Relaxed crystal structures

Mg2IrAs (F-43m), relaxed in r2SCAN+rVV10:
{"group": "F-43m", "cell": {"a": 6.33}, "sites": [["As", "4a", 0, 0, 0], ["Mg", "4b", 0.5, 0.5, 0.5], ["Ir", "4c", 0.25, 0.25, 0.25], ["Mg", "4d", 0.75, 0.75, 0.75]]}

LiScIrAs (F-43m), relaxed in r2SCAN:
{"group": "F-43m", "cell": {"a": 6.201}, "sites": [["As", "4a", 0, 0, 0], ["Sc", "4b", 0.5, 0.5, 0.5], ["Ir", "4c", 0.25, 0.25, 0.25], ["Li", "4d", 0.75, 0.75, 0.75]]}

LiHfFeAs (F-43m), relaxed in r2SCAN+rVV10:
{"group": "F-43m", "cell": {"a": 5.931}, "sites": [["As", "4a", 0, 0, 0], ["Hf", "4b", 0.5, 0.5, 0.5], ["Fe", "4c", 0.25, 0.25, 0.25], ["Li", "4d", 0.75, 0.75, 0.75]]}

GeAs (R3m), relaxed in r2SCAN+rVV10:
{"group": "R3m", "cell": {"a": 3.765, "c": 23.591}, "sites": [["Ge", "3a", 0, 0, 0], ["Ge", "3a", 0, 0, 0.104], ["As", "3a", 0, 0, 0.8181], ["As", "3a", 0, 0, 0.6191]]}

GaGeAsSe (R3m), relaxed in r2SCAN+rVV10:
{"group": "R3m", "cell": {"a": 3.759, "c": 23.93}, "sites": [["Ge", "3a", 0, 0, 0], ["Ga", "3a", 0, 0, 0.1018], ["Se", "3a", 0, 0, 0.8163], ["As", "3a", 0, 0, 0.6195]]}

InGeAsS (R3m), relaxed in r2SCAN+rVV10:
{"group": "R3m", "cell": {"a": 3.806, "c": 24.2}, "sites": [["Ge", "3a", 0, 0, 0], ["In", "3a", 0, 0, 0.1086], ["S", "3a", 0, 0, 0.8251], ["As", "3a", 0, 0, 0.6206]]}

InGeAsSe (R3m), relaxed in r2SCAN+rVV10:
{"group": "R3m", "cell": {"a": 3.869, "c": 24.706}, "sites": [["Ge", "3a", 0, 0, 0], ["In", "3a", 0, 0, 0.1063], ["Se", "3a", 0, 0, 0.8275], ["As", "3a", 0, 0, 0.6222]]}

InGeAsS (P3m1), relaxed in r2SCAN+rVV10:
{"group": "P3m1", "cell": {"a": 3.823, "c": 7.975}, "sites": [["Ge", "1a", 0, 0, 0], ["In", "1a", 0, 0, 0.329], ["S", "1c", "2/3", "1/3", 0.4789], ["As", "1b", "1/3", "2/3", 0.861]]}

Ga6GeAs4Se5 (Imm2), relaxed in r2SCAN:
{"group": "Imm2", "cell": {"a": 11.682, "b": 11.806, "c": 5.558}, "sites": [["Ge", "2a", 0, 0, 0], ["Ga", "4d", 0, 0.3369, 0.968], ["Ga", "8e", 0.3306, 0.3432, 0.9545], ["As", "4c", 0.1929, 0, 0.1762], ["As", "4d", 0, 0.1649, 0.7198], ["Se", "2b", 0, 0.5, 0.7194], ["Se", "8e", 0.166, 0.3388, 0.2351]]}

Ga4GeSi2As6Se3 (C2), relaxed in r2SCAN:
{"group": "I2", "cell": {"a": 11.72, "b": 5.505, "c": 11.569, "beta": 91.2}, "sites": [["Ge", "2a", 0, 0, 0], ["Ga", "4c", 0.339, 0.98, 0.0096], ["Si", "4c", 0.3325, 0.9654, 0.326], ["Ga", "4c", 0.3441, 0.9585, 0.6707], ["As", "4c", 0.0088, 0.1939, 0.1936], ["As", "4c", 0.1673, 0.7178, 0.0023], ["As", "4c", 0.3463, 0.2559, 0.1731], ["Se", "2b", 0, 0.2196, 0.5], ["Se", "4c", 0.3374, 0.2387, 0.8352]]}

Ga6GeAs4Te5 (Imm2), relaxed in r2SCAN:
{"group": "Imm2", "cell": {"a": 12.318, "b": 12.273, "c": 5.754}, "sites": [["Ge", "2a", 0, 0, 0], ["Ga", "4d", 0, 0.3302, 0.9506], ["Ga", "8e", 0.3389, 0.3479, 0.959], ["As", "4c", 0.1809, 0, 0.1871], ["As", "4d", 0, 0.1592, 0.7221], ["Te", "2b", 0, 0.5, 0.6868], ["Te", "8e", 0.1656, 0.3431, 0.2409]]}

Ga6GeAs4TeSe4 (P1), relaxed in r2SCAN:
{"group": "P1", "cell": {"a": 8.876, "b": 8.781, "c": 5.606, "alpha": 71.6, "beta": 71.81, "gamma": 84.23}, "sites": [["Ge", "1a", 0, 0, 0], ["Ga", "1a", 0.3293, 0.3454, 0.6237], ["Ga", "1a", 0.6612, 0.6639, 0.3036], ["Ga", "1a", 0.679, 0.0074, 0.607], ["Ga", "1a", 0.008, 0.6743, 0.6124], ["Ga", "1a", 0.9889, 0.3252, 0.2973], ["Ga", "1a", 0.3217, 0.9827, 0.3148], ["As", "1a", 0.1882, 0.808, 0.1829], ["As", "1a", 0.8121, 0.1887, 0.1786], ["As", "1a", 0.1621, 0.1646, 0.5586], ["As", "1a", 0.8353, 0.8335, 0.8858], ["Se", "1a", 0.4912, 0.5102, 0.2168], ["Se", "1a", 0.1662, 0.5076, 0.8935], ["Se", "1a", 0.8273, 0.4958, 0.5658], ["Se", "1a", 0.4966, 0.8236, 0.5782], ["Te", "1a", 0.5128, 0.1858, 0.9024]]}

Ga6GeAs4Se5 (C2), relaxed in r2SCAN+rVV10:
{"group": "C2", "cell": {"a": 12.357, "b": 5.578, "c": 11.751, "beta": 107.49}, "sites": [["Ge", "2a", 0, 0, 0], ["Ga", "4c", 0.8343, 0.5014, 0.1166], ["Ga", "4c", 0.1663, 0.4947, 0.2316], ["Ga", "4c", 0.0067, -0.0388, 0.3478], ["As", "4c", 0.1667, 0.7423, 0.0569], ["As", "4c", -0.0011, 0.233, 0.1746], ["Se", "4c", 0.8295, 0.7206, 0.2914], ["Se", "4c", 0.1721, 0.725, 0.3986], ["Se", "2b", 0, 0.23, 0.5]]}
